Relaxed structures: Fm-3m Na2S(111) on P-3m1 CaMg2Sb2(0001)

1 cell of Na2S(111) on 1 of CaMg2Sb2(0001), with [1-10] along [11-20]; the film is strained by +1.6% and +1.6% in the plane and −0.8% along its normal. The learned potential PET-MAD placed the film on the substrate, for up to three pairs of terminations. DFT then relaxed up to 6 Å on each side of the interface, with the rest of the substrate held and the rest of the film rigid, and the same atoms of each slab alone.

The interface (3 Ca, 6 Mg, 10 Na, 5 S and 6 Sb atoms), relaxed in r2SCAN+rVV10:
30
Lattice="4.6518 0 0 -2.3259 4.0286 0 0 0 51.84" pbc="T T F"
Mg 2.323 1.347 6.728
Sb -0.001 2.689 7.322
Ca 0.004 0.002 9.279
Sb 2.326 1.343 11.105
Mg 0 2.686 12.033
Mg 2.326 1.343 14.011
Sb 0 2.686 14.938
Ca 0 0 16.791
Sb 2.326 1.343 18.643
Mg 0 2.686 19.571
Mg 2.326 1.343 21.549
Sb -0.001 2.685 22.476
Ca 2.324 4.027 24.295
Sb 2.322 1.34 26.208
Mg -0.004 2.683 27.023
Na 2.319 4.026 28.572
S -0.007 2.683 29.562
Na 2.32 1.34 30.348
Na -0.009 2.685 32.309
S 2.318 1.341 33.185
Na 2.318 4.027 34.089
Na 2.318 1.341 35.967
S 2.318 4.027 36.882
Na -0.008 2.684 37.797
Na 2.318 4.027 39.675
S -0.008 2.684 40.59
Na 2.311 1.337 41.501
Na 0.002 2.69 43.361
S 2.324 1.342 44.32
Na 2.322 4.027 45.141

The strained slab of Fm-3m Na2S(111) alone (10 Na and 5 S atoms), relaxed in r2SCAN+rVV10:
15
Lattice="4.6518 0 0 -2.3259 4.0286 0 0 0 30.24" pbc="T T F"
Na 2.321 4.028 6.881
S -0.007 2.684 7.692
Na 2.32 1.34 8.637
Na -0.006 2.687 10.498
S 2.32 1.344 11.41
Na 2.317 4.027 12.308
Na 2.317 1.341 14.186
S 2.317 4.027 15.101
Na -0.008 2.684 16.016
Na 2.317 4.027 17.894
S -0.009 2.684 18.809
Na 2.311 1.338 19.72
Na 0.002 2.69 21.58
S 2.324 1.343 22.539
Na 2.322 4.027 23.36
